Relaxed structures from a DFT study of an adlayer of CO on Ni/Si-terminated NiSi(010) (axes b < a < c)

They can include metastable forms and reference structures, such as a clean host or a free molecule. Learned potentials proposed many of the starting structures, and made any amorphous part.

A slab (C14Ni40O14Si40), relaxed in rev-vdW-DF2 with the first 32 atoms held:
108
Lattice="11.2008 0 0 -5.6004 10.3126 0 0 0 22.5" pbc="T T F"
Ni 1.742 0.04 6
Ni 7.342 0.04 6
Si -0.473 0.931 6
Si 5.128 0.931 6
Ni 1.058 2.618 6
Ni 6.659 2.618 6
Si 3.273 3.509 6
Si 8.873 3.509 6
Ni 1.742 5.196 6
Ni 7.343 5.196 6
Si -0.473 6.087 6
Si 5.128 6.087 6
Ni 1.058 7.774 6
Ni 6.659 7.774 6
Si -2.328 8.666 6
Si 3.273 8.666 6
Si 2.328 1.647 7.682
Si 7.928 1.647 7.682
Ni -1.058 2.538 7.682
Ni 4.542 2.538 7.682
Si 0.473 4.225 7.682
Si 6.073 4.225 7.682
Ni -1.742 5.117 7.682
Ni 3.858 5.117 7.682
Si -3.273 6.803 7.682
Si 2.328 6.803 7.682
Ni -1.058 7.695 7.682
Ni 4.542 7.695 7.682
Si 0.473 9.382 7.682
Si 6.073 9.382 7.682
Ni -1.742 10.273 7.682
Ni 3.858 10.273 7.682
Si -0.474 0.951 9.347
Si 5.126 0.951 9.347
Si -0.448 6.051 9.329
Si 5.152 6.051 9.329
Ni 1.059 7.781 9.346
Ni 6.659 7.781 9.346
Si -2.361 8.676 9.318
Si 3.24 8.676 9.318
Ni 1.736 0.065 9.369
Ni 7.337 0.065 9.369
Ni 1.057 2.639 9.402
Ni 6.658 2.639 9.402
Si 3.275 3.508 9.354
Si 8.875 3.508 9.353
Ni 1.751 5.2 9.374
Ni 7.352 5.2 9.374
Ni -1.038 7.675 10.91
Ni 4.563 7.676 10.911
Si 0.495 9.357 11.049
Si 6.095 9.358 11.049
Ni -1.741 10.255 11.029
Ni 3.859 10.256 11.028
Si 2.319 1.631 11.089
Si 7.919 1.631 11.09
Ni -1.07 2.543 11.084
Ni 4.531 2.542 11.084
Si 0.465 4.257 11.094
Si 6.065 4.257 11.094
Ni -1.752 5.13 11.056
Ni 3.849 5.13 11.056
Si -3.289 6.793 11.069
Si 2.312 6.793 11.069
Si -0.367 0.885 12.555
Si 5.233 0.884 12.556
Si 3.147 3.581 12.578
Si 8.746 3.582 12.578
Si -2.297 8.568 12.621
Si 3.305 8.569 12.622
Si -0.561 6.22 12.694
Si 5.039 6.22 12.695
Ni 1.085 7.819 12.684
Ni 6.685 7.82 12.684
Ni 1.798 0.023 12.756
Ni 7.399 0.023 12.757
Ni 1.048 2.644 12.78
Ni 6.648 2.643 12.78
Ni 1.582 5.252 12.847
Ni 7.181 5.252 12.847
C -1.613 7.29 14.035
C 3.99 7.29 14.037
C 4.865 0.374 14.308
C 10.464 0.378 14.307
C 3.6 3.339 14.372
C 9.198 3.342 14.372
C 0.92 8.149 14.449
C 6.522 8.155 14.448
C 2.136 0.358 14.498
C 7.736 0.351 14.5
C 6.351 2.848 14.547
C 0.748 2.855 14.546
C 1.748 5.473 14.633
C 7.338 5.473 14.634
O -1.706 7.305 15.224
O 3.9 7.308 15.226
O 4.833 0.171 15.443
O 10.435 0.182 15.444
O 3.643 3.22 15.516
O 9.24 3.225 15.517
O 2.169 0.5 15.639
O 7.769 0.488 15.641
O 0.957 8.248 15.593
O 6.559 8.258 15.592
O 0.726 2.891 15.695
O 6.33 2.881 15.697
O 1.717 5.53 15.779
O 7.302 5.531 15.779

A slab (C16Ni40O16Si40), relaxed in rev-vdW-DF2 with the first 32 atoms held:
112
Lattice="11.2008 0 0 -5.6004 10.3126 0 0 0 22.5" pbc="T T F"
Ni 1.742 0.04 6
Ni 7.342 0.04 6
Si -0.473 0.931 6
Si 5.128 0.931 6
Ni 1.058 2.618 6
Ni 6.659 2.618 6
Si 3.273 3.509 6
Si 8.873 3.509 6
Ni 1.742 5.196 6
Ni 7.343 5.196 6
Si -0.473 6.087 6
Si 5.128 6.087 6
Ni 1.058 7.774 6
Ni 6.659 7.774 6
Si -2.328 8.666 6
Si 3.273 8.666 6
Si 2.328 1.647 7.682
Si 7.928 1.647 7.682
Ni -1.058 2.538 7.682
Ni 4.542 2.538 7.682
Si 0.473 4.225 7.682
Si 6.073 4.225 7.682
Ni -1.742 5.117 7.682
Ni 3.858 5.117 7.682
Si -3.273 6.803 7.682
Si 2.328 6.803 7.682
Ni -1.058 7.695 7.682
Ni 4.542 7.695 7.682
Si 0.473 9.382 7.682
Si 6.073 9.382 7.682
Ni -1.742 10.273 7.682
Ni 3.858 10.273 7.682
Si -0.469 0.935 9.341
Si 5.131 0.935 9.341
Si 3.269 3.51 9.342
Si 8.87 3.51 9.342
Si -0.469 6.091 9.341
Si 5.132 6.091 9.341
Si -2.331 8.666 9.342
Si 3.269 8.666 9.342
Ni 1.747 0.051 9.377
Ni 7.348 0.051 9.377
Ni 1.053 2.63 9.378
Ni 6.654 2.63 9.378
Ni 1.747 5.207 9.377
Ni 7.348 5.207 9.377
Ni 1.053 7.787 9.378
Ni 6.654 7.787 9.378
Ni -1.74 5.118 11.049
Ni 3.861 5.119 11.049
Ni -1.74 10.274 11.048
Ni 3.861 10.274 11.048
Si 2.314 1.653 11.065
Si 7.914 1.653 11.065
Ni -1.06 2.538 11.051
Ni 4.541 2.538 11.05
Si 0.488 4.228 11.064
Si 6.088 4.228 11.065
Si -3.287 6.809 11.066
Si 2.314 6.809 11.066
Ni -1.059 7.694 11.051
Ni 4.541 7.694 11.051
Si 0.488 9.385 11.065
Si 6.088 9.385 11.065
Si -0.42 0.941 12.596
Si 5.181 0.942 12.596
Si 3.222 3.521 12.597
Si 8.822 3.52 12.597
Si -0.419 6.099 12.595
Si 5.182 6.099 12.595
Si -2.378 8.676 12.597
Si 3.222 8.676 12.597
Ni 1.732 0.094 12.758
Ni 7.333 0.094 12.758
Ni 1.067 2.673 12.76
Ni 6.668 2.673 12.76
Ni 1.731 5.249 12.758
Ni 7.331 5.25 12.759
Ni 1.067 7.831 12.759
Ni 6.668 7.83 12.76
C 4.798 0.571 14.368
C 10.398 0.572 14.368
C 3.601 3.131 14.369
C 9.201 3.131 14.37
C -0.805 5.745 14.37
C 4.795 5.745 14.37
C -2.002 8.28 14.368
C 3.598 8.28 14.368
C 2.043 0.471 14.5
C 7.643 0.471 14.5
C 0.755 3.041 14.504
C 6.355 3.041 14.504
C 2.039 5.619 14.502
C 7.64 5.619 14.503
C 0.758 8.204 14.503
C 6.359 8.204 14.503
O 4.785 0.486 15.523
O 10.386 0.486 15.523
O 3.608 3.074 15.525
O 9.209 3.074 15.526
O -0.815 5.658 15.524
O 4.784 5.657 15.524
O -1.994 8.225 15.525
O 3.605 8.224 15.525
O 2.047 0.59 15.645
O 7.647 0.589 15.645
O 0.747 3.163 15.648
O 6.346 3.162 15.648
O 2.042 5.735 15.647
O 7.643 5.736 15.648
O 0.751 8.328 15.647
O 6.351 8.329 15.647

A slab (C16Ni40O16Si40), relaxed in rev-vdW-DF2 with the first 32 atoms held:
112
Lattice="11.2008 0 0 -5.6004 10.3126 0 0 0 22.5" pbc="T T F"
Ni 1.742 0.04 6
Ni 7.342 0.04 6
Si -0.473 0.931 6
Si 5.128 0.931 6
Ni 1.058 2.618 6
Ni 6.659 2.618 6
Si 3.273 3.509 6
Si 8.873 3.509 6
Ni 1.742 5.196 6
Ni 7.343 5.196 6
Si -0.473 6.087 6
Si 5.128 6.087 6
Ni 1.058 7.774 6
Ni 6.659 7.774 6
Si -2.328 8.666 6
Si 3.273 8.666 6
Si 2.328 1.647 7.682
Si 7.928 1.647 7.682
Ni -1.058 2.538 7.682
Ni 4.542 2.538 7.682
Si 0.473 4.225 7.682
Si 6.073 4.225 7.682
Ni -1.742 5.117 7.682
Ni 3.858 5.117 7.682
Si -3.273 6.803 7.682
Si 2.328 6.803 7.682
Ni -1.058 7.695 7.682
Ni 4.542 7.695 7.682
Si 0.473 9.382 7.682
Si 6.073 9.382 7.682
Ni -1.742 10.273 7.682
Ni 3.858 10.273 7.682
Si -0.444 0.923 9.326
Si 5.156 0.923 9.326
Si 3.246 3.498 9.327
Si 8.847 3.498 9.327
Si -0.444 6.08 9.326
Si 5.157 6.08 9.326
Si -2.354 8.654 9.327
Si 3.246 8.654 9.327
Ni 1.739 0.05 9.374
Ni 7.339 0.05 9.374
Ni 1.063 2.634 9.374
Ni 6.663 2.634 9.374
Ni 1.739 5.207 9.374
Ni 7.339 5.207 9.374
Ni 1.063 7.79 9.374
Ni 6.663 7.79 9.374
Ni -1.039 2.537 10.963
Ni 4.562 2.537 10.963
Ni -1.758 5.12 10.962
Ni 3.842 5.12 10.961
Ni -1.039 7.694 10.963
Ni 4.562 7.694 10.963
Ni -1.758 10.276 10.962
Ni 3.843 10.276 10.962
Si 2.339 1.65 11.083
Si 7.939 1.65 11.083
Si 0.462 4.227 11.087
Si 6.063 4.227 11.087
Si -3.261 6.807 11.083
Si 2.339 6.806 11.083
Si 0.462 9.383 11.087
Si 6.063 9.383 11.087
Ni 1.748 0.007 12.729
Ni 7.348 0.007 12.729
Si 5.043 0.926 12.693
Si 10.644 0.926 12.692
Ni 1.057 2.586 12.729
Ni 6.658 2.586 12.73
Si 3.365 3.506 12.692
Si 8.965 3.506 12.692
Ni 1.748 5.163 12.728
Ni 7.348 5.163 12.728
Si -0.557 6.083 12.692
Si 5.043 6.083 12.692
Ni 1.057 7.742 12.729
Ni 6.658 7.743 12.73
Si -2.236 8.662 12.692
Si 3.364 8.662 12.692
C 3.798 2.091 14.049
C 9.399 2.09 14.048
C -0.991 4.666 14.046
C 4.61 4.667 14.046
C -1.802 7.246 14.049
C 3.798 7.247 14.048
C -0.991 9.822 14.047
C 4.61 9.822 14.046
C 1.91 0.036 14.529
C 7.512 0.036 14.529
C 0.902 2.611 14.532
C 6.502 2.61 14.533
C 1.912 5.192 14.528
C 7.511 5.192 14.528
C 0.902 7.766 14.531
C 6.502 7.767 14.532
O 3.777 2.079 15.224
O 9.378 2.078 15.224
O -0.963 4.654 15.222
O 4.638 4.655 15.222
O -1.823 7.234 15.224
O 3.777 7.234 15.224
O -0.963 9.811 15.223
O 4.637 9.81 15.222
O 0.901 2.56 15.676
O 6.501 2.559 15.676
O 1.917 5.135 15.672
O 7.517 5.134 15.671
O 0.901 7.714 15.675
O 6.5 7.715 15.676
O -3.686 10.291 15.673
O 1.918 10.29 15.673

A slab (C17Ni40O17Si40), relaxed in rev-vdW-DF2 with the first 32 atoms held:
114
Lattice="11.2008 0 0 -5.6004 10.3126 0 0 0 22.5" pbc="T T F"
Ni 1.742 0.04 6
Ni 7.342 0.04 6
Si -0.473 0.931 6
Si 5.128 0.931 6
Ni 1.058 2.618 6
Ni 6.659 2.618 6
Si 3.273 3.509 6
Si 8.873 3.509 6
Ni 1.742 5.196 6
Ni 7.343 5.196 6
Si -0.473 6.087 6
Si 5.128 6.087 6
Ni 1.058 7.774 6
Ni 6.659 7.774 6
Si -2.328 8.666 6
Si 3.273 8.666 6
Si 2.328 1.647 7.682
Si 7.928 1.647 7.682
Ni -1.058 2.538 7.682
Ni 4.542 2.538 7.682
Si 0.473 4.225 7.682
Si 6.073 4.225 7.682
Ni -1.742 5.117 7.682
Ni 3.858 5.117 7.682
Si -3.273 6.803 7.682
Si 2.328 6.803 7.682
Ni -1.058 7.695 7.682
Ni 4.542 7.695 7.682
Si 0.473 9.382 7.682
Si 6.073 9.382 7.682
Ni -1.742 10.273 7.682
Ni 3.858 10.273 7.682
Si -0.425 0.925 9.303
Si 5.146 0.901 9.332
Ni 1.074 2.628 9.344
Si 3.267 3.507 9.334
Si 8.814 3.531 9.277
Si -0.44 6.1 9.317
Si -2.339 8.648 9.344
Ni 1.744 0.028 9.392
Ni 7.341 0.039 9.379
Ni 6.629 2.643 9.351
Ni 1.763 5.216 9.361
Ni 7.332 5.234 9.351
Si 5.112 6.096 9.374
Ni 1.092 7.781 9.438
Ni 6.641 7.795 9.401
Si 3.289 8.661 9.386
Ni -1.056 2.577 10.883
Ni 9.451 0.083 10.968
Si 7.899 1.733 11.029
Ni 4.56 2.512 10.987
Si 0.496 4.203 11.023
Ni -1.74 5.118 10.966
Ni -1.737 10.235 11.034
Si 2.329 1.621 11.055
Si 6.091 4.25 11.071
Ni 3.905 5.046 11.073
Si 2.368 6.737 11.136
Si -3.329 6.757 11.087
Ni -1.077 7.674 11.056
Ni 4.541 7.657 11.079
Si 0.512 9.335 11.122
Si 6.019 9.399 11.118
Si 5.198 0.942 12.543
Si 8.845 3.523 12.542
Si 3.267 3.457 12.613
Si -0.425 6.057 12.553
Si -2.492 8.652 12.556
Ni 7.333 0.184 12.724
Si -0.519 1.157 12.677
Ni 1.129 2.625 12.712
Ni 1.679 0.084 12.778
Ni 6.653 2.7 12.769
Ni 1.637 5.083 12.763
Ni 7.361 5.201 12.772
C 3.166 7.584 12.759
Ni 1.103 7.732 12.802
Ni 6.586 7.706 12.752
Si 3.624 9.315 12.857
Si 5.032 5.902 12.968
O 3.763 6.835 13.737
C 9.45 2.48 14.034
C 4.683 10.198 14.188
C 4.829 0.477 14.317
C -0.786 5.473 14.273
C -2.088 8.166 14.3
C 4.01 3.458 14.393
C 7.609 0.171 14.497
C 0.929 2.849 14.488
C 2.021 5.41 14.525
C 7.711 5.419 14.537
C 6.233 7.877 14.512
C 1.984 0.263 14.561
C 6.573 2.791 14.577
C 4.857 4.796 14.605
C 0.813 7.983 14.575
O 9.448 2.498 15.212
O 3.705 2.769 15.337
O 4.816 0.265 15.446
O -0.783 5.289 15.414
O -2.033 8.016 15.443
O 4.819 10.303 15.365
O 7.679 0.164 15.645
O 0.888 2.917 15.632
O 2.011 0.243 15.706
O 6.675 2.752 15.72
O 5.046 5.2 15.72
O 2.086 5.502 15.665
O 7.769 5.476 15.681
O 6.192 7.921 15.658
O 0.714 8.005 15.718
C 3.576 7.94 17.203
O 3.975 7.912 18.263

A slab (C17Ni40O17Si40), relaxed in rev-vdW-DF2 with the first 32 atoms held:
114
Lattice="11.2008 0 0 -5.6004 10.3126 0 0 0 22.5" pbc="T T F"
Ni 1.742 0.04 6
Ni 7.342 0.04 6
Si -0.473 0.931 6
Si 5.128 0.931 6
Ni 1.058 2.618 6
Ni 6.659 2.618 6
Si 3.273 3.509 6
Si 8.873 3.509 6
Ni 1.742 5.196 6
Ni 7.343 5.196 6
Si -0.473 6.087 6
Si 5.128 6.087 6
Ni 1.058 7.774 6
Ni 6.659 7.774 6
Si -2.328 8.666 6
Si 3.273 8.666 6
Si 2.328 1.647 7.682
Si 7.928 1.647 7.682
Ni -1.058 2.538 7.682
Ni 4.542 2.538 7.682
Si 0.473 4.225 7.682
Si 6.073 4.225 7.682
Ni -1.742 5.117 7.682
Ni 3.858 5.117 7.682
Si -3.273 6.803 7.682
Si 2.328 6.803 7.682
Ni -1.058 7.695 7.682
Ni 4.542 7.695 7.682
Si 0.473 9.382 7.682
Si 6.073 9.382 7.682
Ni -1.742 10.273 7.682
Ni 3.858 10.273 7.682
Si -0.438 0.905 9.311
Si 5.162 0.905 9.311
Ni 1.06 2.629 9.332
Ni 6.66 2.628 9.332
Si 3.225 3.49 9.291
Si 8.827 3.49 9.292
Ni 1.753 5.217 9.326
Ni 7.354 5.217 9.325
Si -0.433 6.083 9.313
Si 5.169 6.084 9.312
Si -2.354 8.704 9.323
Si 3.246 8.704 9.322
Ni 1.079 7.804 9.446
Ni 6.68 7.804 9.446
Ni 1.708 0.043 9.468
Ni 7.308 0.043 9.467
Ni -1.036 2.542 10.898
Ni 4.562 2.542 10.897
Ni 3.867 5.043 10.948
Ni -1.065 7.705 10.904
Ni 4.535 7.705 10.903
Ni 3.862 0.023 10.973
Ni 9.465 0.022 10.974
Si 0.462 4.264 10.996
Si 6.06 4.263 10.992
Ni -1.731 5.042 10.952
Si -3.208 6.732 11.041
Si 2.389 6.731 11.042
Si 2.326 1.649 11.062
Si 7.928 1.647 11.061
Si 0.424 9.402 11.247
Si 6.025 9.401 11.248
C -2.395 7.812 12.505
C 3.206 7.812 12.504
Ni 1.026 2.712 12.598
Ni 6.624 2.711 12.595
Si 3.268 3.461 12.622
Si 8.866 3.455 12.62
Ni 1.062 7.602 12.621
Ni 6.664 7.601 12.619
Si -0.564 1.093 12.684
Si 5.032 1.094 12.682
Ni 1.675 5.139 12.725
Ni 7.277 5.137 12.715
Si -0.6 6.025 12.683
Si 5.002 6.023 12.678
Si -2.79 9.611 12.901
Si 2.813 9.611 12.902
O -1.757 7.081 13.486
O 3.846 7.079 13.481
Ni -5.018 9.693 13.757
Ni 0.585 9.699 13.752
C 3.899 2.118 14
C 9.502 2.118 13.999
C -0.761 4.807 14.206
C 4.833 4.792 14.19
C 1.047 2.675 14.376
C 6.646 2.666 14.372
C 2.095 5.35 14.47
C 7.691 5.334 14.461
C 0.654 7.86 14.453
C 6.257 7.852 14.454
C 4.083 9.548 14.469
C -1.513 9.564 14.46
O 3.835 2.084 15.189
O 9.436 2.08 15.188
O 4.843 4.658 15.339
O -0.753 4.667 15.354
C -4.584 10.255 15.421
C 1.022 10.256 15.416
O 1.123 2.708 15.523
O 6.719 2.698 15.519
O 0.46 7.427 15.517
O 6.063 7.413 15.515
O 2.228 5.402 15.607
O 7.817 5.369 15.599
O 3.882 9.417 15.615
O -1.71 9.453 15.609
O 1.243 0.112 16.525
O 6.846 0.104 16.522
C -2.519 7.417 17.945
O -1.554 6.827 18.029

A slab (C18Ni40O18Si40), relaxed in rev-vdW-DF2 with the first 32 atoms held:
116
Lattice="11.2008 0 0 -5.6004 10.3126 0 0 0 22.5" pbc="T T F"
Ni 1.742 0.04 6
Ni 7.342 0.04 6
Si -0.473 0.931 6
Si 5.128 0.931 6
Ni 1.058 2.618 6
Ni 6.659 2.618 6
Si 3.273 3.509 6
Si 8.873 3.509 6
Ni 1.742 5.196 6
Ni 7.343 5.196 6
Si -0.473 6.087 6
Si 5.128 6.087 6
Ni 1.058 7.774 6
Ni 6.659 7.774 6
Si -2.328 8.666 6
Si 3.273 8.666 6
Si 2.328 1.647 7.682
Si 7.928 1.647 7.682
Ni -1.058 2.538 7.682
Ni 4.542 2.538 7.682
Si 0.473 4.225 7.682
Si 6.073 4.225 7.682
Ni -1.742 5.117 7.682
Ni 3.858 5.117 7.682
Si -3.273 6.803 7.682
Si 2.328 6.803 7.682
Ni -1.058 7.695 7.682
Ni 4.542 7.695 7.682
Si 0.473 9.382 7.682
Si 6.073 9.382 7.682
Ni -1.742 10.273 7.682
Ni 3.858 10.273 7.682
Si -0.431 0.925 9.312
Si 5.169 0.925 9.312
Ni 1.049 2.639 9.345
Ni 6.649 2.64 9.345
Si 3.233 3.49 9.293
Si 8.834 3.49 9.293
Ni 1.745 5.216 9.35
Ni 7.346 5.216 9.35
Si -0.445 6.108 9.328
Si 5.155 6.108 9.328
Ni 1.738 0.046 9.38
Ni 7.338 0.046 9.38
Si -2.327 8.665 9.379
Si 3.273 8.665 9.379
Ni 1.08 7.792 9.452
Ni 6.68 7.792 9.452
Ni -1.707 5.038 10.925
Ni 3.894 5.038 10.925
Ni 3.857 0.059 10.964
Ni 9.457 0.059 10.964
Ni -1.054 2.551 10.958
Ni 4.546 2.551 10.958
Si 0.504 4.2 11.045
Si 6.105 4.2 11.045
Si 2.294 1.701 11.059
Si 7.895 1.701 11.059
Si -3.248 6.691 11.11
Si 2.352 6.691 11.11
Ni -1.057 7.677 11.068
Ni 4.544 7.677 11.068
Si 0.461 9.379 11.14
Si 6.061 9.379 11.139
Si -0.543 1.073 12.717
Si 5.057 1.073 12.717
Si 3.363 3.507 12.704
Si 8.963 3.507 12.704
Si -0.551 5.984 12.707
Si 5.05 5.984 12.707
C -2.455 7.511 12.737
C 3.145 7.511 12.737
Ni 1.067 7.648 12.745
Ni 6.667 7.648 12.745
Ni 1.646 0.159 12.774
Ni 7.246 0.159 12.774
Ni 1.083 2.631 12.764
Ni 6.683 2.631 12.764
Ni 1.632 5.041 12.824
Ni 7.232 5.041 12.824
Si -2.103 9.266 12.824
Si 3.498 9.266 12.824
O -1.803 6.739 13.673
O 3.797 6.739 13.673
C 3.758 2.14 14.092
C 9.358 2.14 14.092
C -0.86 4.559 14.086
C 4.741 4.559 14.086
C -0.981 9.984 14.188
C 4.619 9.984 14.188
C 0.664 7.704 14.515
C 6.265 7.704 14.515
C -3.737 10.272 14.546
C 1.863 10.272 14.547
C 0.945 2.604 14.558
C 6.545 2.604 14.558
C 1.99 5.231 14.604
C 7.59 5.231 14.604
O 3.736 2.132 15.27
O 9.336 2.132 15.27
O -0.863 4.611 15.259
O 4.737 4.611 15.259
O -0.857 10.026 15.366
O 4.743 10.026 15.366
O 0.488 7.596 15.642
O 6.089 7.596 15.642
O 0.948 2.525 15.702
O 6.549 2.525 15.702
O 2.065 5.233 15.745
O 7.666 5.233 15.745
O -3.659 10.148 15.685
O 1.941 10.148 15.685
C -2.157 7.703 17.222
C 3.443 7.703 17.218
O -1.745 7.732 18.277
O 3.855 7.732 18.273
